Relaxed surfaces of CaIrO3 (Pnma)

Miller indices refer to the conventional cell with roughly a = 5.6 Å, b = 7.6 Å, c = 5.3 Å. A slab's termination, or an adsorbate's site, needn't be the most stable one. Unless it was free, the lattice is the bulk crystal's, which may come from another functional.

A (010) slab with O added as an adsorbate (16 Ca, 16 Ir and 49 O atoms, net moment 11.6 μB), relaxed in r2SCAN with the first 40 atoms held:
81
Lattice="5.2961 5.632 0 -5.2961 5.632 0 0 0 28.8272" pbc="T T F"
O 2.275 2.972 6.207
O -4.923 5.788 6.207
O 0.373 5.788 6.207
O 2.275 8.604 6.207
Ca 0.081 2.418 6.425
Ca -2.729 5.234 6.425
Ca 2.568 5.234 6.425
Ca 0.081 8.05 6.425
O -0.981 3.902 7.756
O -1.667 6.718 7.756
O 3.629 6.718 7.756
O -0.981 9.534 7.756
Ir -2.636 2.814 8.157
Ir -0.012 5.63 8.157
Ir 5.284 5.63 8.157
Ir -2.636 8.446 8.157
O 0.976 1.736 8.517
O -3.624 4.552 8.517
O 1.672 4.552 8.517
O 0.976 7.368 8.517
O -2.075 2.587 10.089
Ca 0.107 3.184 10.089
O -0.573 5.403 10.089
O 4.723 5.403 10.089
Ca -2.755 6 10.089
Ca 2.541 6 10.089
O -2.075 8.219 10.089
Ca 0.107 8.816 10.089
O 1.006 1.709 11.595
O -3.654 4.525 11.595
O 1.642 4.525 11.595
O 1.006 7.341 11.595
Ir 0 0 12.003
Ir -2.648 2.816 12.003
Ir 2.648 2.816 12.003
Ir 0 5.632 12.003
O -1.006 3.923 12.41
O -1.642 6.739 12.41
O 3.654 6.739 12.41
O -1.006 9.555 12.41
Ca -0.109 2.452 13.928
O 2.094 3.026 13.907
Ca -2.53 5.282 13.933
Ca 2.746 5.269 13.923
O -4.732 5.846 13.911
O 0.55 5.869 13.911
Ca -0.108 8.096 13.927
O 2.088 8.686 13.913
O -0.996 3.942 15.443
O 3.656 6.754 15.42
O -1.014 9.567 15.417
O -1.654 6.748 15.475
Ir 2.646 2.834 15.846
Ir -2.667 2.854 15.836
Ir -5.281 5.634 15.832
Ir 0.002 5.668 15.842
O 1.661 4.572 16.131
O 1.007 1.72 16.185
O -3.633 4.566 16.223
O 0.979 7.401 16.221
Ca 0.107 3.183 17.638
Ca 2.53 6.003 17.648
O -2.036 2.56 17.711
O 4.708 5.341 17.69
O -0.52 5.498 17.775
Ca -2.754 5.999 17.803
O -2.165 8.285 17.798
Ca 0.062 8.719 17.896
O 1.478 4.443 18.937
O 1.062 1.655 19.116
O -3.806 4.449 19.2
O 1.262 7.228 19.195
Ir -0.136 0.152 19.595
Ir -2.537 2.902 19.626
Ir 2.561 3.032 19.819
Ir 0.061 5.614 19.807
O -1.064 4.094 20.037
O -1.253 9.831 19.96
O 3.837 7.006 20.154
O -0.225 6.5 21.218
O -2.811 7.805 21.27

A (010) slab (16 Ca, 16 Ir and 48 O atoms, net moment 8.4 μB), relaxed in r2SCAN with the first 40 atoms held:
80
Lattice="5.2961 5.632 0 -5.2961 5.632 0 0 0 28.8272" pbc="T T F"
O 2.275 2.972 6.207
O -4.923 5.788 6.207
O 0.373 5.788 6.207
O 2.275 8.604 6.207
Ca 0.081 2.418 6.425
Ca -2.729 5.234 6.425
Ca 2.568 5.234 6.425
Ca 0.081 8.05 6.425
O -0.981 3.902 7.756
O -1.667 6.718 7.756
O 3.629 6.718 7.756
O -0.981 9.534 7.756
Ir -2.636 2.814 8.157
Ir -0.012 5.63 8.157
Ir 5.284 5.63 8.157
Ir -2.636 8.446 8.157
O 0.976 1.736 8.517
O -3.624 4.552 8.517
O 1.672 4.552 8.517
O 0.976 7.368 8.517
O -2.075 2.587 10.089
Ca 0.107 3.184 10.089
O -0.573 5.403 10.089
O 4.723 5.403 10.089
Ca -2.755 6 10.089
Ca 2.541 6 10.089
O -2.075 8.219 10.089
Ca 0.107 8.816 10.089
O 1.006 1.709 11.595
O -3.654 4.525 11.595
O 1.642 4.525 11.595
O 1.006 7.341 11.595
Ir 0 0 12.003
Ir -2.648 2.816 12.003
Ir 2.648 2.816 12.003
Ir 0 5.632 12.003
O -1.006 3.923 12.41
O -1.642 6.739 12.41
O 3.654 6.739 12.41
O -1.006 9.555 12.41
Ca -0.105 2.454 13.918
O 2.088 3.05 13.907
Ca -2.529 5.269 13.926
Ca 2.754 5.277 13.925
O -4.73 5.849 13.906
O 0.559 5.874 13.911
Ca -0.111 8.095 13.915
O 2.086 8.665 13.921
O -1.004 3.947 15.405
O -1.635 6.766 15.431
O 3.663 6.757 15.425
O -0.995 9.57 15.417
Ir -2.651 2.845 15.849
Ir 2.661 2.845 15.837
Ir -5.277 5.645 15.825
Ir 0.005 5.664 15.83
O 1.019 1.729 16.187
O -3.637 4.552 16.221
O 1.658 4.573 16.18
O 1.02 7.353 16.304
O -2.042 2.554 17.738
Ca 0.134 3.173 17.663
O -0.619 5.436 17.703
O 4.716 5.381 17.696
Ca 2.541 5.991 17.713
Ca -2.804 6.032 17.751
O -2.096 8.288 17.781
Ca 0.109 8.797 17.85
O 1.55 4.363 19.017
O 1.133 1.667 19.132
O -3.834 4.504 19.173
O 1.198 7.288 19.42
Ir -0.123 0.219 19.616
Ir -2.512 3.032 19.642
Ir 0.042 5.73 19.608
Ir 2.704 2.985 19.805
O -1.218 9.903 20.006
O -1.209 4.375 20.077
O -1.371 1.517 20.181
O -2.632 7.729 21.254

A (010) slab with O2H added as an adsorbate (16 Ca, 1 H, 16 Ir and 50 O atoms, net moment 12.4 μB), relaxed in r2SCAN with the first 40 atoms held:
83
Lattice="5.2961 5.632 0 -5.2961 5.632 0 0 0 28.8272" pbc="T T F"
O -1.329 1.658 6.199
O -1.319 4.474 6.199
O 3.977 4.474 6.199
O -1.329 7.29 6.199
Ir -0.138 0.294 6.728
Ir -2.51 3.11 6.728
Ir 2.786 3.11 6.728
Ir -0.138 5.926 6.728
O 1.26 1.693 7.141
O -3.908 4.509 7.141
O 1.388 4.509 7.141
O 1.26 7.325 7.141
O -2.032 2.555 8.618
Ca 0.16 3.168 8.561
O -0.616 5.371 8.618
O 4.68 5.371 8.618
Ca -2.808 5.984 8.561
Ca 2.488 5.984 8.561
O -2.032 8.187 8.618
Ca 0.16 8.8 8.561
O 1.006 1.709 10.089
O -3.654 4.525 10.089
O 1.642 4.525 10.089
O 1.006 7.341 10.089
Ir 0 0 10.496
Ir -2.648 2.816 10.496
Ir 2.648 2.816 10.496
Ir 0 5.632 10.496
O -1.006 3.923 10.903
O -1.642 6.739 10.903
O 3.654 6.739 10.903
O -1.006 9.555 10.903
Ca -0.107 2.448 12.41
O 2.075 3.045 12.41
Ca -2.541 5.264 12.41
Ca 2.755 5.264 12.41
O -4.723 5.861 12.41
O 0.573 5.861 12.41
Ca -0.107 8.08 12.41
O 2.075 8.677 12.41
O -0.995 3.922 13.928
O -1.652 6.729 13.922
O 3.651 6.736 13.913
O -0.999 9.547 13.912
Ir -2.647 2.818 14.316
Ir 0.008 5.637 14.318
Ir -2.649 8.445 14.317
Ir -0.001 11.261 14.314
O 1.001 1.713 14.729
O -3.657 4.522 14.75
O 1.655 4.534 14.727
O 1.009 7.348 14.734
O -2.093 2.62 16.229
Ca 0.105 3.219 16.232
O 4.746 5.422 16.222
Ca -2.733 6.003 16.232
Ca 2.552 6.017 16.237
O -2.087 8.243 16.226
Ca 0.103 8.812 16.244
O -0.501 5.507 16.255
O 0.954 1.704 17.736
O 1.666 4.547 17.739
O -3.606 4.578 17.83
O 1.002 7.409 17.823
Ir 2.618 2.805 18.143
Ir -2.622 2.837 18.17
Ir 5.263 5.618 18.152
Ir 0.054 5.667 18.198
O -0.926 3.93 18.48
O -0.999 9.501 18.534
O -1.64 6.735 18.585
O 3.591 6.691 18.561
Ca -0.183 2.414 19.942
Ca -2.753 5.324 19.936
O 1.992 2.931 20.004
O -4.957 5.816 20.049
O 0.552 5.804 20.025
O -2.849 3.043 20.122
Ca 2.844 5.07 20.121
Ca 0.159 8.157 20.117
H -2.364 8.115 21.12
O -1.062 9.424 21.538
O -1.567 8.05 21.747

A (010) slab with O2H added as an adsorbate (16 Ca, 1 H, 16 Ir and 50 O atoms, net moment 10.5 μB), relaxed in r2SCAN with the first 40 atoms held:
83
Lattice="5.2961 5.632 0 -5.2961 5.632 0 0 0 28.8272" pbc="T T F"
O 2.275 2.972 6.207
O -4.923 5.788 6.207
O 0.373 5.788 6.207
O 2.275 8.604 6.207
Ca 0.081 2.418 6.425
Ca -2.729 5.234 6.425
Ca 2.568 5.234 6.425
Ca 0.081 8.05 6.425
O -0.981 3.902 7.756
O -1.667 6.718 7.756
O 3.629 6.718 7.756
O -0.981 9.534 7.756
Ir -2.636 2.814 8.157
Ir -0.012 5.63 8.157
Ir 5.284 5.63 8.157
Ir -2.636 8.446 8.157
O 0.976 1.736 8.517
O -3.624 4.552 8.517
O 1.672 4.552 8.517
O 0.976 7.368 8.517
O -2.075 2.587 10.089
Ca 0.107 3.184 10.089
O -0.573 5.403 10.089
O 4.723 5.403 10.089
Ca -2.755 6 10.089
Ca 2.541 6 10.089
O -2.075 8.219 10.089
Ca 0.107 8.816 10.089
O 1.006 1.709 11.595
O -3.654 4.525 11.595
O 1.642 4.525 11.595
O 1.006 7.341 11.595
Ir 0 0 12.003
Ir -2.648 2.816 12.003
Ir 2.648 2.816 12.003
Ir 0 5.632 12.003
O -1.006 3.923 12.41
O -1.642 6.739 12.41
O 3.654 6.739 12.41
O -1.006 9.555 12.41
Ca -0.116 2.456 13.927
O 2.08 3.037 13.911
Ca -2.548 5.276 13.915
Ca 2.757 5.272 13.922
O -4.74 5.86 13.917
O 0.57 5.869 13.912
Ca -0.105 8.094 13.923
O 2.087 8.68 13.913
O -1.013 3.947 15.426
O -1.644 6.759 15.404
O 3.655 6.757 15.42
O -1.02 9.58 15.404
Ir 0.002 0.022 15.841
Ir -2.651 2.847 15.833
Ir 2.641 2.838 15.831
Ir -0.018 5.66 15.822
O 0.998 1.736 16.225
O -3.648 4.559 16.222
O 1.627 4.551 16.197
O 0.995 7.376 16.203
O -2.029 2.573 17.71
O 4.694 5.367 17.716
Ca 2.505 5.999 17.706
O -2.035 8.215 17.702
Ca 0.157 3.214 17.76
O -0.561 5.476 17.751
Ca -2.763 5.986 17.786
Ca 0.165 8.786 17.777
O 1.475 4.501 19.147
O 1.248 1.697 19.173
O -3.855 4.488 19.179
O 1.274 7.307 19.169
Ir -0.107 0.248 19.607
Ir -2.484 3.059 19.614
Ir 2.81 3.069 19.607
Ir 0.01 5.836 19.698
O -1.344 1.578 20.135
O -1.24 4.374 20.141
O 4.039 4.395 20.139
O -1.341 7.226 20.18
O 0.59 5.989 21.526
H -0.374 7.576 21.53
O 0.385 7.236 22.088

A (010) slab (16 Ca, 16 Ir and 48 O atoms, net moment 11.3 μB), relaxed in r2SCAN with the first 40 atoms held:
80
Lattice="5.2961 5.632 0 -5.2961 5.632 0 0 0 28.8272" pbc="T T F"
O -1.329 1.658 6.199
O -1.319 4.474 6.199
O 3.977 4.474 6.199
O -1.329 7.29 6.199
Ir -0.138 0.294 6.728
Ir -2.51 3.11 6.728
Ir 2.786 3.11 6.728
Ir -0.138 5.926 6.728
O 1.26 1.693 7.141
O -3.908 4.509 7.141
O 1.388 4.509 7.141
O 1.26 7.325 7.141
O -2.032 2.555 8.618
Ca 0.16 3.168 8.561
O -0.616 5.371 8.618
O 4.68 5.371 8.618
Ca -2.808 5.984 8.561
Ca 2.488 5.984 8.561
O -2.032 8.187 8.618
Ca 0.16 8.8 8.561
O 1.006 1.709 10.089
O -3.654 4.525 10.089
O 1.642 4.525 10.089
O 1.006 7.341 10.089
Ir 0 0 10.496
Ir -2.648 2.816 10.496
Ir 2.648 2.816 10.496
Ir 0 5.632 10.496
O -1.006 3.923 10.903
O -1.642 6.739 10.903
O 3.654 6.739 10.903
O -1.006 9.555 10.903
Ca -0.107 2.448 12.41
O 2.075 3.045 12.41
Ca -2.541 5.264 12.41
Ca 2.755 5.264 12.41
O -4.723 5.861 12.41
O 0.573 5.861 12.41
Ca -0.107 8.08 12.41
O 2.075 8.677 12.41
O -1.003 3.918 13.915
O -1.646 6.733 13.917
O 3.652 6.734 13.914
O -1.002 9.549 13.916
Ir 0.001 5.63 14.317
Ir -2.648 8.446 14.317
Ir 2.648 8.446 14.317
Ir 0.001 11.262 14.318
O 1.009 1.706 14.747
O -3.658 4.52 14.749
O 1.64 4.522 14.747
O 1.011 7.337 14.748
O -2.089 2.609 16.23
Ca 0.101 3.195 16.234
O -0.554 5.426 16.232
O 4.739 5.423 16.231
Ca -2.746 6.011 16.231
Ca 2.55 6.012 16.233
O -2.09 8.239 16.231
Ca 0.101 8.827 16.233
O 0.976 1.754 17.813
O -3.618 4.572 17.814
O 1.677 4.571 17.812
O 0.974 7.387 17.814
Ir -0.007 0.016 18.166
Ir -2.636 2.832 18.167
Ir 2.659 2.832 18.167
Ir -0.007 5.648 18.168
O -0.976 3.918 18.56
O -1.666 6.735 18.564
O 3.629 6.734 18.558
O -0.978 9.55 18.56
Ca 0.082 2.437 19.899
Ca -2.727 5.254 19.899
Ca 2.572 5.255 19.898
Ca 0.082 8.073 19.898
O 2.282 2.991 20.119
O -4.926 5.806 20.119
O 0.372 5.807 20.116
O 2.281 8.623 20.118
